Relaxed surfaces of ZrTiCr2GeSn (Pmc21)

Miller indices refer to the conventional cell with roughly a = 3.8 Å, b = 8.2 Å, c = 6.9 Å. A slab's termination, or an adsorbate's site, needn't be the most stable one. Unless it was free, the lattice is the bulk crystal's, which may come from another functional.

A (010) slab (8 Cr, 4 Ge, 4 Sn, 4 Ti and 4 Zr atoms, net moment 4.9 μB), relaxed in r2SCAN:
24
Lattice="3.832 0 0 0 6.9083 0 0 0 29.7505" pbc="T T F"
Sn 1.916 1.909 7.431
Zr 0 6.686 7.737
Cr 1.916 4.52 8.479
Cr 0 2.7 9.214
Ge 0 5.188 10.073
Ti 1.916 0.274 10.194
Ti 1.916 3.68 11.413
Ge 0 1.788 11.576
Cr 0 6.235 12.315
Cr 1.916 1.023 13.167
Sn 1.916 5.283 13.914
Zr 0 3.172 14.082
Zr 0 6.626 15.669
Sn 1.916 1.829 15.837
Cr 1.916 4.478 16.583
Cr 0 2.781 17.436
Ge 0 5.242 18.174
Ti 1.916 0.226 18.337
Ti 1.916 3.728 19.556
Ge 0 1.734 19.678
Cr 0 6.154 20.536
Cr 1.916 1.066 21.271
Zr 0 3.232 22.013
Sn 1.916 5.363 22.32

A (102) slab (20 Cr, 10 Ge, 10 Sn, 10 Ti and 10 Zr atoms, net moment 7.2 μB), relaxed in r2SCAN with the first 18 atoms held:
60
Lattice="8.1344 0 0 0 10.318 0 0 0 26.5771" pbc="T T F"
Sn 5.061 0.195 11.38
Sn 3.073 5.354 11.38
Ge 0.831 1.646 12.631
Ge 7.303 6.805 12.631
Ti 7.57 4.099 12.772
Ti 0.564 9.258 12.772
Cr 6.674 0.997 13.352
Cr 2.396 3.575 13.353
Cr 1.46 6.156 13.352
Cr 5.738 8.734 13.353
Zr 3.308 0.713 13.667
Zr 4.826 5.872 13.667
Sn 5.061 3.041 13.946
Sn 3.073 8.2 13.946
Ge 0.831 4.493 15.197
Ge 7.303 9.652 15.197
Ti 0.564 1.787 15.337
Ti 7.57 6.946 15.337
Ge 7.351 0.99 7.618
Ge 0.784 6.149 7.618
Ti 0.496 3.479 8.078
Ti 7.639 8.638 8.078
Sn 3.158 2.445 8.348
Cr 5.86 2.993 8.297
Sn 4.977 7.604 8.348
Cr 2.275 8.152 8.297
Cr 1.547 0.323 8.378
Cr 6.588 5.482 8.378
Zr 4.928 0.133 8.546
Zr 3.206 5.292 8.546
Ge 7.293 3.914 10.244
Ge 0.841 9.073 10.244
Ti 7.584 1.163 10.329
Ti 0.55 6.322 10.329
Cr 1.564 3.216 10.641
Cr 6.571 8.375 10.641
Cr 2.418 0.802 10.738
Cr 5.716 5.961 10.738
Zr 4.762 3.004 11.039
Zr 3.372 8.163 11.039
Cr 5.744 1.291 15.942
Cr 2.39 6.45 15.942
Cr 6.672 3.818 15.973
Cr 1.462 8.977 15.973
Zr 3.31 3.618 16.345
Zr 4.825 8.777 16.345
Sn 3.072 0.776 16.476
Sn 5.063 5.935 16.476
Ti 0.668 4.577 17.776
Ti 7.467 9.736 17.776
Ge 7.277 2.132 17.889
Ge 0.857 7.291 17.889
Cr 5.706 4.126 18.411
Cr 2.428 9.284 18.411
Cr 1.51 1.57 18.475
Cr 6.624 6.729 18.475
Zr 4.802 1.204 18.75
Zr 3.332 6.363 18.75
Sn 3.101 3.567 19.432
Sn 5.034 8.726 19.432

A (011) slab (12 Cr, 6 Ge, 6 Sn, 6 Ti and 6 Zr atoms, net moment 0.1 μB), relaxed in r2SCAN with the first 12 atoms held:
36
Lattice="3.832 0 0 0 10.6721 0 0 0 29.688" pbc="T T F"
Zr 0 5.741 12.766
Sn 1.916 3.53 12.871
Ti 1.916 0.595 13.29
Cr 0 9.111 13.879
Sn 1.916 7.282 14.216
Cr 0 2.901 14.621
Cr 1.916 4.733 15.333
Ge 0 0.527 15.365
Cr 1.916 9.517 15.803
Zr 0 6.82 16.381
Ti 1.916 1.971 16.653
Ge 0 4.03 16.922
Sn 1.916 9.517 7.279
Zr 0 0.991 7.857
Ti 1.916 7.025 8.536
Sn 1.916 2.928 8.73
Cr 0 4.854 8.714
Cr 0 9.167 9.313
Cr 1.916 0.282 9.958
Ge 0 6.859 10.296
Cr 1.916 5.08 10.513
Zr 0 2.4 11.027
Ti 1.916 8.291 11.458
Ge 0 10.297 11.64
Zr 0 10.22 18.045
Sn 1.916 8.029 18.1
Ti 1.916 5.107 18.536
Cr 0 2.895 19.171
Sn 1.916 1.082 19.499
Cr 0 7.29 19.746
Cr 1.916 9.227 20.552
Ge 0 4.949 20.66
Cr 1.916 3.286 21.125
Ti 1.916 6.599 21.505
Zr 0 0.503 21.604
Ge 0 8.43 22.12

A (021) slab (16 Cr, 8 Ge, 8 Sn, 8 Ti and 8 Zr atoms, net moment 0.5 μB), relaxed in r2SCAN with the first 20 atoms held:
48
Lattice="3.832 0 0 0 16.0332 0 0 0 28.5198" pbc="T T F"
Zr 0 11.147 11.824
Cr 0 14.696 11.77
Ge 0 1.123 12.488
Sn 1.916 9.094 12.65
Sn 1.916 13.079 12.689
Ge 0 4.943 12.808
Ti 1.916 2.91 13.23
Cr 1.916 15.711 13.453
Ti 1.916 6.458 14.01
Cr 0 9.074 14.51
Cr 1.916 11.039 14.581
Zr 0 13.354 14.885
Zr 0 1.067 15.329
Cr 0 4.616 15.274
Ge 0 7.076 15.992
Sn 1.916 2.999 16.194
Sn 1.916 15.047 16.155
Ge 0 10.896 16.313
Ti 1.916 8.863 16.735
Cr 1.916 5.631 16.958
Cr 0 13.464 7.394
Cr 1.916 15.2 7.682
Zr 0 1.224 7.885
Cr 0 9.02 8.317
Zr 0 5.182 8.753
Sn 1.916 3.05 8.943
Sn 1.916 7.252 8.966
Ge 0 11.45 9.041
Ge 0 15.056 9.395
Ti 1.916 13.113 9.779
Cr 1.916 9.893 9.908
Ti 1.916 0.53 10.528
Cr 0 3.102 10.949
Cr 1.916 5.083 10.99
Zr 0 7.398 11.328
Ti 1.916 12.427 17.456
Cr 0 14.967 17.941
Cr 1.916 0.943 18.073
Zr 0 3.287 18.412
Zr 0 7.055 18.766
Cr 0 10.471 18.794
Ge 0 12.974 19.467
Ti 1.916 14.748 19.772
Ge 0 0.669 19.891
Sn 1.916 5.075 19.857
Sn 1.916 8.918 19.86
Cr 1.916 11.621 20.35
Ti 1.916 2.311 20.41
